Relaxed structures from a DFT study of an N dangling bond (backed by two Si and one Ga) near the interface of Si3N4 on the polar faces of GaN

They can include metastable forms and reference structures, such as a clean host or a free molecule. Learned potentials proposed many of the starting structures, and made any amorphous part.

A reaction's end (Ga75H22N146Si50, charge +1), relaxed in r2SCAN:
293
Lattice="11.4786 0 0 -0.4415 11.4701 0 -0.2932 -0.2245 23.9293" pbc="T T T"
H 7.245 10.303 0.029
N 10.159 1.231 0.448
N 0.032 6.629 0.547
N 9.182 4.404 0.69
N 1.687 0.433 0.846
N 6.992 1.966 0.802
N 3.838 2.713 0.845
N 0.761 3.566 0.841
N 6.129 4.98 0.768
N 2.168 8.858 0.836
N 10.539 9.637 0.787
N 4.302 11.092 0.788
N 3.057 5.776 0.868
N 8.303 7.356 0.931
N 5.264 8.08 0.899
N 7.417 10.405 1.018
Ga 8.737 2.499 1.254
Ga 10.134 7.841 1.348
Ga 9.232 10.972 1.32
Ga 0.403 1.679 1.362
Ga 5.691 3.171 1.413
Ga 10.95 4.875 1.422
Ga 4.751 6.263 1.416
Ga 1.784 7.03 1.367
Ga 0.842 10.183 1.389
Ga 6.529 0.274 1.453
Ga 3.372 0.902 1.462
Ga 2.583 4.086 1.468
Ga 7.844 5.561 1.461
Ga 3.917 9.339 1.498
Ga 6.998 8.615 1.563
N 0.358 1.742 3.341
N 8.797 2.505 3.274
N 10.969 4.833 3.342
N 10.107 7.848 3.312
N 9.221 10.939 3.302
N 6.534 0.198 3.408
N 3.475 0.949 3.413
N 5.655 3.261 3.375
N 2.572 4.003 3.412
N 7.875 5.551 3.383
N 4.816 6.319 3.388
N 1.694 7.092 3.355
N 3.911 9.366 3.418
N 0.817 10.125 3.366
N 7.003 8.614 3.469
Ga 1.683 0.452 3.989
Ga 10.094 1.238 3.991
Ga 7.014 1.997 3.961
Ga 3.902 2.735 4.031
Ga 0.804 3.51 3.997
Ga 9.212 4.269 3.98
Ga 6.103 5.032 4.019
Ga 3.025 5.808 3.982
Ga -0.05 6.603 4.014
Ga 8.354 7.336 4.014
Ga 2.123 8.863 4.023
Ga 10.533 9.648 3.974
Ga 7.458 10.429 4.008
Ga 5.229 8.085 4.059
Ga 4.345 11.159 4.06
N 7.01 1.988 5.939
N 9.218 4.277 5.935
N 10.533 9.649 5.938
N 1.693 0.459 5.968
N 10.098 1.225 5.96
N 3.904 2.743 5.986
N 0.812 3.511 5.957
N 6.117 5.035 5.964
N 3.024 5.806 5.95
N -0.064 6.584 5.964
N 8.346 7.346 5.958
N 5.228 8.098 5.997
N 2.133 8.877 5.976
N 7.456 10.417 5.966
N 4.346 11.161 6.01
Ga 6.563 0.211 6.599
Ga 3.449 0.966 6.625
Ga 0.385 1.733 6.622
Ga 8.769 2.495 6.58
Ga 5.675 3.247 6.587
Ga 2.578 4.025 6.598
Ga 10.983 4.79 6.586
Ga 7.888 5.555 6.558
Ga 4.785 6.301 6.595
Ga 1.714 7.086 6.589
Ga 10.106 7.879 6.596
Ga 7.007 8.624 6.57
Ga 3.896 9.372 6.614
Ga 0.812 10.154 6.618
Ga 9.222 10.913 6.604
N 8.768 2.501 8.539
N 5.67 3.242 8.546
N 10.999 4.792 8.542
N 7.885 5.569 8.499
N 4.79 6.29 8.548
N 1.72 7.089 8.536
N 6.999 8.626 8.521
N 6.553 0.197 8.579
N 3.454 0.966 8.594
N 0.398 1.729 8.603
N 2.581 4.02 8.562
N 10.113 7.906 8.55
N 3.895 9.36 8.564
N 0.823 10.154 8.597
N 9.223 10.911 8.571
Ga 9.212 4.308 9.119
Ga 6.134 5.024 9.148
Ga -0.051 6.601 9.133
Ga 8.34 7.355 9.115
Ga 5.238 8.081 9.133
Ga 10.095 1.23 9.188
Ga 7.003 1.993 9.169
Ga 3.902 2.757 9.212
Ga 0.837 3.517 9.239
Ga 3.015 5.802 9.194
Ga 2.131 8.857 9.214
Ga 7.457 10.391 9.168
Ga 4.322 11.139 9.178
Ga 1.711 0.445 9.287
Ga 10.553 9.678 9.275
N 9.204 4.35 11.045
N 8.348 7.383 11.034
N 10.073 1.244 11.134
N 6.149 4.993 11.104
N 3.007 5.804 11.145
N -0.06 6.636 11.056
N 5.248 8.045 11.078
N 7.007 1.983 11.157
N 3.905 2.765 11.179
N 0.831 3.529 11.243
N 2.139 8.83 11.179
N 7.446 10.391 11.154
N 4.305 11.09 11.152
N 1.736 0.431 11.29
N 10.566 9.742 11.317
Ga 6.528 0.188 11.617
Ga 8.797 2.579 11.686
Ga 10.964 4.871 11.651
Ga 7.878 5.629 11.712
Ga 4.799 6.248 11.698
Ga 10.095 7.898 11.731
Ga 7.002 8.581 11.699
Ga 3.916 9.252 11.727
Ga 3.503 0.983 11.849
Ga 5.675 3.239 11.768
Ga 1.67 7.044 11.813
Ga 9.15 10.996 11.844
Ga 0.357 1.718 11.86
Ga 2.6 4.06 11.925
Ga 0.932 10.102 12.02
H 0.196 1.518 13.395
N 6.117 0.011 13.546
H 3.907 1.158 13.462
N 8.948 2.962 13.537
H 4.953 10.778 13.475
N 10.786 5.199 13.585
N 8.075 5.784 13.632
N 5.014 6.097 13.595
N 9.992 7.824 13.629
N 6.973 8.292 13.594
N 1.387 7.105 13.736
N 2.95 4.268 13.8
N 4.045 8.659 13.759
N 9.021 -0.003 13.945
N 5.589 3.156 13.868
H -0.022 4.535 14.005
N 1.569 9.799 13.967
H 6.559 3.413 14.089
Si 9.146 4.582 14.081
Si 8.397 7.426 14.15
Si 5.499 7.593 14.202
Si -0.233 6.83 14.268
H 4.165 9.521 14.303
H 0.441 2.654 14.45
Si 4.549 4.657 14.359
Si 2.353 8.301 14.492
H 9.335 10.967 14.476
Si 5.535 1.402 14.605
Si 8.845 1.729 14.69
Si 6.996 11.178 14.68
N 7.236 1.378 15.206
N 0.547 3.391 15.152
Si 2.171 3.898 15.267
Si 0.885 10.585 15.255
N 1.514 0.795 15.495
N 9.194 4.32 15.745
N 10.66 10.638 15.675
N 3.382 2.717 15.833
N 4.65 0.431 15.886
N 10.086 1.832 15.902
N 5.685 7.641 15.91
N 8.463 7.859 15.858
N 6.564 10.161 15.929
N -0.395 6.783 16.015
N 4.699 4.827 16.088
Si 10.607 3.456 16.175
N 2.793 8.026 16.173
Si -0.113 0.798 16.28
Si 3.004 1.164 16.281
H 9.026 5.103 16.365
N 1.946 5.244 16.395
Si 7.032 8.569 16.456
Si 9.8 7.578 16.904
Si 4.364 7.912 16.909
N 1.278 10.017 16.895
Si 5.258 10.853 16.943
Si 4.534 3.336 16.984
H 6.44 2.071 17.088
Si 3.436 5.385 17.209
Si 0.494 5.744 17.157
Si -0.376 10.192 17.302
N 4.232 9.566 17.526
N 11.068 4.201 17.614
Si 2.494 9.153 17.612
N 5.685 2.347 17.717
H 6.809 6.038 17.84
N 2.583 1.341 17.924
N 10.293 8.91 17.942
N -0.152 0.313 18
N 9.393 6.425 18.09
N 4.057 6.686 18.107
N 6.843 0.114 18.173
N 3.485 3.986 18.192
N 7.077 8.763 18.159
H 2.035 0.602 18.338
N 0.602 6.741 18.587
H 8.709 2.138 18.723
Si 7.923 5.981 18.801
Si 2.67 2.716 18.942
Si 7.366 10.355 18.892
N 9.642 2.199 19.121
Si 10.057 3.878 19.056
Si 5.894 1.268 19.166
N 8.352 4.416 19.339
N 2.101 8.84 19.341
Si 10.359 0.679 19.426
Si 10.564 6.503 19.377
N 8.975 10.667 19.503
Si 6.499 8.116 19.731
Si 10.104 9.288 19.651
Si 4.274 6.265 19.835
Si 1.601 7.257 19.948
N 4.972 -0.085 19.954
N 1.304 3.016 19.972
N 3.834 2.276 20.101
N 10.93 4.967 20.076
N 5.424 4.889 20.165
N 2.562 5.849 20.273
N 7.496 6.851 20.252
N 9.895 7.761 20.32
N 4.89 7.914 20.277
N 6.637 9.746 20.326
N 6.405 2.464 20.372
Si 7.115 4.03 20.445
N 2.138 0.312 20.508
Si 1.124 4.643 20.619
N -0.033 9.883 20.599
Si 1.712 10.056 20.591
Si 3.772 0.723 20.803
Si 4.896 3.356 20.76
Si 4.775 9.723 20.816
N 10.986 0.927 21.139
Si 1.126 1.588 21.063
H -0.394 10.696 21.117
Si 8.693 7.363 21.479
H 0.16 8.224 21.523
N 0.702 7.36 21.563
N 3.132 9.871 21.683
Si 7.257 10.088 21.927
N 8.36 0.279 22.152
N 7.36 4.297 22.18
N 0.773 4.823 22.326
N 8.203 8.739 22.325
N 4.511 3.629 22.414
N 9.546 6.019 22.366
N 5.525 10.138 22.412
H 7.56 0.819 22.504
N 4.076 0.933 22.476
Si 9.8 1.253 22.508
N 1.673 2.293 22.543
N 10.119 3.028 22.524
H 5.488 6.114 22.565
Si -0.163 6.231 22.656
Si 8.967 4.39 22.843
Si 5.782 4.718 22.949
Si 0.378 3.346 23.049
Si 4.048 10.822 22.969
Si 3.425 2.399 23.055
H 1.933 8.633 23.743
H 10.177 9.398 23.695
H 7.954 7.287 23.85
H 5.009 7.911 23.808

A reaction's end (Ga75H22N146Si50, charge +1), relaxed in r2SCAN:
293
Lattice="11.4786 0 0 -0.4415 11.4701 0 -0.2932 -0.2245 23.9293" pbc="T T T"
H 7.239 10.308 0.026
N 10.16 1.233 0.445
N 0.031 6.63 0.548
N 9.18 4.405 0.687
N 1.688 0.435 0.836
N 6.992 1.967 0.793
N 3.839 2.719 0.844
N 0.76 3.568 0.843
N 6.129 4.982 0.766
N 2.168 8.859 0.832
N 10.54 9.638 0.782
N 4.305 11.098 0.794
N 3.056 5.778 0.859
N 8.303 7.357 0.926
N 5.264 8.082 0.894
N 7.418 10.407 1.014
Ga 8.735 2.5 1.257
Ga 10.133 7.844 1.349
Ga 9.233 10.973 1.319
Ga 0.404 1.678 1.362
Ga 5.694 3.172 1.414
Ga 10.947 4.875 1.425
Ga 4.749 6.265 1.415
Ga 1.785 7.032 1.367
Ga 0.843 10.186 1.387
Ga 6.533 0.279 1.457
Ga 3.37 0.906 1.463
Ga 2.583 4.091 1.469
Ga 7.844 5.563 1.461
Ga 3.917 9.34 1.496
Ga 6.998 8.617 1.559
N 0.357 1.741 3.337
N 8.796 2.504 3.271
N 10.967 4.832 3.341
N 1.694 7.09 3.35
N 10.107 7.848 3.308
N 9.221 10.939 3.297
N 6.535 0.199 3.406
N 3.474 0.95 3.409
N 5.656 3.259 3.371
N 2.572 4.003 3.409
N 7.875 5.549 3.379
N 4.815 6.317 3.383
N 3.911 9.366 3.413
N 0.817 10.126 3.36
N 7.003 8.614 3.462
Ga 1.683 0.451 3.989
Ga 10.093 1.238 3.99
Ga 7.014 1.997 3.964
Ga 3.902 2.735 4.03
Ga 0.804 3.509 3.996
Ga 9.211 4.267 3.981
Ga 6.103 5.03 4.018
Ga 3.025 5.807 3.981
Ga -0.051 6.603 4.012
Ga 8.353 7.335 4.011
Ga 2.122 8.863 4.019
Ga 10.533 9.648 3.971
Ga 7.458 10.428 4.005
Ga 5.23 8.084 4.054
Ga 4.345 11.159 4.057
N 7.01 1.985 5.937
N 9.216 4.271 5.932
N 3.023 5.802 5.944
N 8.346 7.341 5.95
N 10.531 9.647 5.931
N 1.692 0.458 5.963
N 10.096 1.224 5.956
N 3.905 2.741 5.983
N 0.812 3.508 5.953
N 6.118 5.029 5.959
N -0.065 6.58 5.959
N 5.228 8.094 5.987
N 2.132 8.874 5.968
N 7.456 10.415 5.958
N 4.346 11.159 6.002
Ga 6.561 0.207 6.598
Ga 3.45 0.963 6.622
Ga 0.383 1.732 6.62
Ga 8.766 2.491 6.584
Ga 5.676 3.243 6.591
Ga 2.579 4.022 6.597
Ga 10.982 4.786 6.583
Ga 7.886 5.551 6.556
Ga 4.786 6.296 6.588
Ga 1.714 7.082 6.585
Ga 10.104 7.876 6.589
Ga 7.008 8.621 6.563
Ga 3.897 9.369 6.605
Ga 0.811 10.151 6.612
Ga 9.22 10.911 6.601
N 8.762 2.493 8.542
N 5.672 3.232 8.549
N 10.995 4.784 8.536
N 7.884 5.562 8.495
N 4.793 6.281 8.532
N 1.72 7.082 8.528
N 10.11 7.902 8.539
N 7.004 8.622 8.505
N 3.897 9.353 8.547
N 6.55 0.19 8.57
N 3.454 0.962 8.588
N 0.395 1.728 8.599
N 2.582 4.013 8.559
N 0.821 10.152 8.586
N 9.22 10.909 8.564
Ga 9.208 4.301 9.12
Ga 6.133 5.018 9.149
Ga -0.056 6.596 9.118
Ga 8.338 7.35 9.11
Ga 5.242 8.073 9.12
Ga 10.093 1.226 9.187
Ga 6.998 1.977 9.182
Ga 3.903 2.75 9.211
Ga 0.837 3.516 9.238
Ga 3.023 5.798 9.187
Ga 2.135 8.855 9.203
Ga 7.453 10.385 9.164
Ga 4.321 11.128 9.175
Ga 1.71 0.444 9.275
Ga 10.55 9.673 9.262
N 9.199 4.337 11.046
N -0.073 6.626 11.037
N 8.348 7.373 11.028
N 5.264 8.03 11.042
N 10.074 1.24 11.134
N 6.148 4.98 11.099
N 3.018 5.797 11.135
N 7.442 10.383 11.144
N 4.294 11.073 11.138
N 6.999 1.952 11.176
N 3.906 2.755 11.184
N 0.833 3.53 11.242
N 2.133 8.829 11.153
N 1.735 0.437 11.28
N 10.559 9.738 11.297
Ga 6.506 0.147 11.645
Ga 10.958 4.866 11.647
Ga 8.789 2.566 11.689
Ga 7.873 5.621 11.71
Ga 4.807 6.252 11.714
Ga 10.09 7.893 11.72
Ga 6.998 8.572 11.693
Ga 3.513 0.965 11.819
Ga 5.679 3.231 11.775
Ga 1.665 7.033 11.761
Ga 3.928 9.221 11.757
Ga 9.143 10.988 11.829
Ga 0.357 1.72 11.857
Ga 2.608 4.061 11.921
Ga 0.922 10.104 11.979
H 0.209 1.525 13.394
H 3.987 1.168 13.484
N 8.952 2.954 13.54
N 6.085 -0.102 13.564
N 10.786 5.2 13.584
N 8.083 5.78 13.628
N 5.083 6.071 13.603
N 9.98 7.829 13.62
N 6.963 8.306 13.593
N 4.026 8.599 13.621
H 4.958 10.604 13.591
N 1.371 7.102 13.686
N 2.974 4.272 13.796
N 9.021 -0.02 13.939
N 5.591 3.133 13.866
N 1.536 9.813 13.916
H -0.014 4.542 13.996
H 6.563 3.367 14.095
Si 9.148 4.577 14.079
Si 8.379 7.427 14.139
Si -0.237 6.842 14.249
Si 5.429 7.647 14.157
Si 2.417 8.33 14.236
Si 4.584 4.651 14.352
H 0.465 2.656 14.451
H 9.332 10.942 14.457
Si 5.49 1.341 14.556
Si 8.833 1.71 14.682
Si 6.989 11.147 14.665
N 7.215 1.351 15.167
N 0.566 3.391 15.158
Si 0.891 10.558 15.248
Si 2.187 3.913 15.253
N 1.519 0.768 15.508
N 9.204 4.317 15.746
N 10.675 10.611 15.689
N 3.372 2.716 15.839
H 3.339 9.178 15.782
N 4.639 0.415 15.912
N 10.091 1.823 15.893
N 5.685 7.66 15.897
N 8.47 7.86 15.854
N -0.381 6.8 16.009
N 2.931 8.254 16.021
N 6.588 10.17 15.962
N 4.711 4.817 16.096
Si 10.617 3.45 16.167
Si -0.112 0.782 16.274
Si 3.001 1.161 16.291
H 9.043 5.105 16.361
N 1.968 5.306 16.365
Si 7.041 8.569 16.447
Si 9.806 7.586 16.896
N 1.299 9.997 16.928
Si 4.534 3.325 16.979
Si 4.426 7.924 16.952
Si 5.283 10.874 16.953
H 6.423 2.056 17.078
Si 0.5 5.757 17.148
Si 3.446 5.369 17.2
Si -0.364 10.188 17.316
N 11.086 4.208 17.604
N 4.257 9.573 17.602
N 5.681 2.338 17.721
H 6.811 6.047 17.838
Si 2.52 9.244 17.76
N 2.572 1.34 17.934
N -0.146 0.31 18.004
N 10.299 8.91 17.956
N 9.399 6.43 18.083
N 3.995 6.712 18.089
N 6.852 0.121 18.191
N 3.477 3.985 18.188
N 7.074 8.755 18.161
H 1.976 0.626 18.327
N 0.614 6.757 18.587
H 8.72 2.143 18.701
Si 7.929 5.987 18.795
Si 2.663 2.717 18.945
Si 7.37 10.35 18.895
Si 10.065 3.885 19.044
N 9.649 2.205 19.109
Si 5.897 1.273 19.173
N 8.355 4.42 19.331
Si 10.359 0.684 19.425
Si 10.568 6.511 19.368
N 2.101 8.854 19.411
N 8.976 10.668 19.509
Si 6.502 8.113 19.737
Si 10.106 9.291 19.664
Si 4.262 6.27 19.843
N 4.968 -0.078 19.964
N 1.298 3.017 19.974
Si 1.59 7.254 19.975
N 3.829 2.286 20.105
N 5.413 4.901 20.148
N 10.933 4.975 20.067
N 2.561 5.853 20.283
N 7.5 6.849 20.253
N 9.9 7.76 20.322
N 4.886 7.912 20.272
N 6.635 9.744 20.329
N 6.401 2.476 20.371
Si 7.12 4.037 20.441
N 2.138 0.317 20.53
Si 1.116 4.641 20.623
N -0.044 9.887 20.638
Si 1.7 10.071 20.66
Si 3.773 0.737 20.811
Si 4.893 3.369 20.757
Si 4.779 9.734 20.827
N 10.982 0.933 21.139
Si 1.122 1.595 21.071
H -0.412 10.71 21.136
Si 8.697 7.361 21.48
H 0.154 8.225 21.536
N 0.699 7.363 21.576
N 3.135 9.875 21.715
Si 7.262 10.091 21.929
N 8.359 0.283 22.151
N 7.359 4.304 22.174
N 0.768 4.824 22.326
N 8.208 8.741 22.319
N 4.51 3.641 22.41
N 9.547 6.019 22.365
N 5.53 10.146 22.416
H 7.561 0.816 22.52
N 4.084 0.944 22.48
Si 9.798 1.257 22.512
N 1.674 2.301 22.546
N 10.118 3.031 22.522
H 5.49 6.118 22.56
Si -0.167 6.231 22.665
Si 8.966 4.391 22.844
Si 5.782 4.723 22.95
Si 4.056 10.834 22.982
Si 3.428 2.408 23.057
Si 0.377 3.349 23.054
H 1.937 8.634 23.74
H 10.178 9.4 23.69
H 7.954 7.285 23.845
H 5.007 7.911 23.804

A reaction's end (Ga75H22N146Si50, charge +1), relaxed in r2SCAN:
293
Lattice="11.4786 0 0 -0.4415 11.4701 0 -0.2932 -0.2245 23.9293" pbc="T T T"
H 7.257 10.299 0.024
N 10.159 1.229 0.447
N 0.03 6.628 0.546
N 9.18 4.402 0.689
N 6.991 1.965 0.795
N 3.836 2.713 0.841
N 0.758 3.566 0.84
N 6.128 4.979 0.765
N 2.168 8.858 0.83
N 10.539 9.635 0.783
N 4.299 11.093 0.784
N 1.685 0.438 0.868
N 3.054 5.776 0.885
N 8.303 7.355 0.929
N 5.264 8.08 0.893
N 7.419 10.404 1.014
Ga 8.735 2.498 1.257
Ga 9.233 10.971 1.323
Ga 6.531 0.273 1.45
Ga 0.392 1.686 1.369
Ga 5.692 3.17 1.414
Ga 10.946 4.875 1.424
Ga 4.759 6.265 1.417
Ga 1.775 7.036 1.371
Ga 10.132 7.841 1.352
Ga 0.839 10.176 1.39
Ga 3.382 0.904 1.467
Ga 2.577 4.077 1.472
Ga 7.844 5.56 1.462
Ga 3.918 9.339 1.496
Ga 6.999 8.615 1.561
N 0.361 1.743 3.343
N 8.8 2.505 3.272
N 10.971 4.833 3.343
N 10.111 7.849 3.312
N 9.226 10.939 3.301
N 6.536 0.198 3.402
N 3.476 0.95 3.412
N 5.656 3.261 3.372
N 2.573 4.005 3.411
N 7.878 5.55 3.381
N 4.816 6.318 3.383
N 1.696 7.092 3.352
N 3.912 9.367 3.413
N 0.82 10.127 3.361
N 7.005 8.614 3.464
Ga 1.686 0.452 3.999
Ga 10.095 1.238 3.997
Ga 7.017 1.997 3.962
Ga 3.905 2.737 4.035
Ga 0.806 3.512 4.006
Ga 9.214 4.268 3.985
Ga 6.105 5.031 4.021
Ga 3.027 5.81 3.99
Ga -0.049 6.603 4.02
Ga 8.355 7.337 4.017
Ga 2.126 8.865 4.026
Ga 10.535 9.648 3.979
Ga 7.46 10.429 4.007
Ga 5.233 8.086 4.058
Ga 4.349 11.159 4.061
N 7.016 1.99 5.933
N 9.225 4.277 5.935
N 10.541 9.65 5.939
N 1.697 0.459 5.971
N 10.105 1.227 5.96
N 3.908 2.745 5.985
N 0.819 3.511 5.962
N 6.122 5.037 5.962
N 3.028 5.809 5.952
N -0.057 6.585 5.966
N 8.352 7.348 5.956
N 5.233 8.099 5.99
N 2.136 8.879 5.974
N 7.463 10.417 5.958
N 4.35 11.164 6.004
Ga 6.569 0.211 6.599
Ga 3.456 0.968 6.632
Ga 0.391 1.733 6.633
Ga 8.773 2.495 6.586
Ga 5.683 3.247 6.589
Ga 2.585 4.029 6.607
Ga 10.989 4.791 6.594
Ga 7.894 5.557 6.56
Ga 4.791 6.305 6.601
Ga 1.72 7.09 6.601
Ga 10.112 7.88 6.601
Ga 7.012 8.627 6.573
Ga 3.902 9.373 6.614
Ga 0.819 10.154 6.632
Ga 9.226 10.914 6.608
N 8.775 2.499 8.539
N 5.68 3.242 8.542
N 11.008 4.793 8.548
N 7.895 5.569 8.497
N 4.8 6.296 8.547
N 1.73 7.094 8.545
N 7.007 8.629 8.515
N 6.562 0.196 8.561
N 3.462 0.972 8.596
N 0.408 1.73 8.613
N 2.592 4.026 8.57
N 10.121 7.907 8.552
N 3.901 9.36 8.551
N 0.832 10.156 8.609
N 9.231 10.913 8.568
Ga 9.218 4.304 9.123
Ga 6.142 5.025 9.145
Ga -0.042 6.606 9.142
Ga 8.344 7.359 9.117
Ga 5.244 8.092 9.145
Ga 10.101 1.229 9.197
Ga 7.007 1.983 9.179
Ga 3.916 2.761 9.213
Ga 0.847 3.52 9.248
Ga 3.029 5.81 9.205
Ga 2.152 8.863 9.24
Ga 7.461 10.396 9.176
Ga 4.337 11.134 9.179
Ga 1.724 0.446 9.301
Ga 10.556 9.681 9.281
N 9.212 4.341 11.049
N 8.355 7.381 11.034
N 10.087 1.243 11.14
N 7.01 1.966 11.148
N 6.162 4.993 11.092
N -0.048 6.637 11.064
N 5.26 8.056 11.073
N 7.455 10.391 11.143
N 4.304 11.079 11.117
N 3.925 2.775 11.188
N 3.03 5.81 11.16
N 2.156 8.836 11.192
N 1.756 0.433 11.323
N 0.849 3.534 11.256
N 10.56 9.742 11.318
Ga 6.511 0.152 11.678
Ga 8.791 2.563 11.688
Ga 10.969 4.872 11.652
Ga 7.885 5.627 11.696
Ga 4.828 6.266 11.704
Ga 10.097 7.896 11.73
Ga 7.005 8.592 11.702
Ga 3.554 0.972 11.814
Ga 5.71 3.24 11.78
Ga 1.689 7.054 11.827
Ga 3.941 9.253 11.85
Ga 0.366 1.72 11.871
Ga 2.625 4.068 11.919
Ga 9.139 11.001 11.869
Ga 0.919 10.081 12.005
H 0.196 1.543 13.407
N 6.148 0.003 13.512
H 4.099 1.397 13.489
N 8.934 2.942 13.544
N 10.767 5.187 13.587
N 8.067 5.771 13.626
N 5.138 6.047 13.598
N 9.97 7.799 13.63
N 6.958 8.286 13.593
H 2.997 10.847 13.603
H 3.745 10.892 13.576
N 3.973 8.448 13.674
N 2.999 4.309 13.823
N 1.378 7.056 13.755
N 9.026 -0.02 13.933
N 5.649 3.178 13.875
H -0.039 4.522 13.999
N 1.436 9.668 13.978
H 6.616 3.424 14.108
Si 9.134 4.558 14.08
Si 8.366 7.421 14.152
Si 5.437 7.644 14.183
Si -0.249 6.813 14.276
Si 4.631 4.628 14.376
Si 5.516 1.337 14.483
H 0.462 2.659 14.453
Si 2.425 8.259 14.462
H 9.322 10.953 14.484
Si 6.954 11.159 14.62
Si 8.829 1.697 14.695
N 7.232 1.356 15.244
N 0.558 3.4 15.156
Si 2.167 3.938 15.286
Si 0.85 10.525 15.271
N 1.524 0.744 15.478
N 9.191 4.315 15.749
N 10.636 10.625 15.695
N 3.34 2.745 15.843
N 4.644 0.462 15.886
N 10.097 1.829 15.893
N 5.673 7.642 15.901
N 8.449 7.846 15.859
N 6.575 10.162 15.924
N -0.408 6.776 16.024
N 4.72 4.82 16.106
Si 10.606 3.452 16.173
N 2.791 8.01 16.188
Si -0.111 0.786 16.272
Si 3.014 1.154 16.252
H 9.03 5.105 16.36
N 1.952 5.267 16.417
Si 7.017 8.574 16.442
Si 9.783 7.572 16.906
Si 4.367 7.922 16.907
N 1.253 9.99 16.911
Si 5.249 10.861 16.896
H 6.406 2.034 17.049
Si 4.537 3.326 16.983
Si 3.454 5.392 17.217
Si 0.485 5.751 17.166
Si -0.395 10.186 17.319
N 4.221 9.576 17.521
N 11.067 4.2 17.614
Si 2.487 9.141 17.609
N 5.685 2.336 17.712
H 6.799 6.031 17.843
N 2.574 1.346 17.901
N -0.155 0.313 18.004
N 10.272 8.902 17.953
N 9.384 6.421 18.098
N 4.073 6.689 18.114
N 6.838 0.105 18.164
N 3.483 3.98 18.188
N 7.067 8.754 18.155
H 2.013 0.605 18.299
N 0.59 6.742 18.598
H 8.721 2.132 18.672
Si 7.912 5.977 18.802
Si 2.655 2.709 18.934
Si 7.357 10.348 18.878
Si 5.902 1.252 19.15
N 9.632 2.196 19.12
Si 10.051 3.876 19.054
N 8.345 4.412 19.341
N 2.101 8.833 19.346
Si 10.349 0.677 19.423
Si 10.553 6.502 19.383
N 8.965 10.665 19.504
Si 6.493 8.116 19.726
Si 10.091 9.285 19.657
Si 4.271 6.271 19.838
N 4.966 -0.081 19.953
N 1.288 3.013 19.966
Si 1.595 7.256 19.951
N 3.804 2.283 20.111
N 10.921 4.964 20.079
N 5.415 4.887 20.164
N 2.557 5.845 20.271
N 7.487 6.849 20.255
N 9.887 7.759 20.331
N 4.886 7.915 20.284
N 6.632 9.746 20.32
N 6.386 2.461 20.359
Si 7.109 4.02 20.441
N 2.131 0.308 20.5
Si 1.116 4.64 20.616
N -0.04 9.878 20.6
Si 1.707 10.052 20.586
Si 3.764 0.725 20.797
Si 4.882 3.354 20.754
Si 4.771 9.726 20.812
N 10.978 0.924 21.137
Si 1.118 1.583 21.057
H -0.398 10.694 21.114
Si 8.681 7.36 21.482
H 0.158 8.223 21.529
N 0.696 7.356 21.567
N 3.127 9.871 21.682
Si 7.251 10.088 21.921
N 8.354 0.279 22.155
N 7.355 4.286 22.176
N 0.77 4.819 22.326
N 8.193 8.738 22.326
N 4.506 3.627 22.412
N 9.539 6.015 22.369
N 5.521 10.14 22.408
H 7.558 0.813 22.525
N 4.067 0.931 22.472
Si 9.795 1.25 22.506
N 1.664 2.285 22.542
N 10.115 3.025 22.523
H 5.487 6.108 22.56
Si -0.17 6.229 22.656
Si 8.962 4.386 22.843
Si 5.78 4.712 22.946
Si 0.371 3.342 23.047
Si 4.044 10.822 22.965
Si 3.421 2.396 23.05
H 1.933 8.631 23.737
H 10.174 9.396 23.692
H 7.954 7.285 23.848
H 5.011 7.913 23.802
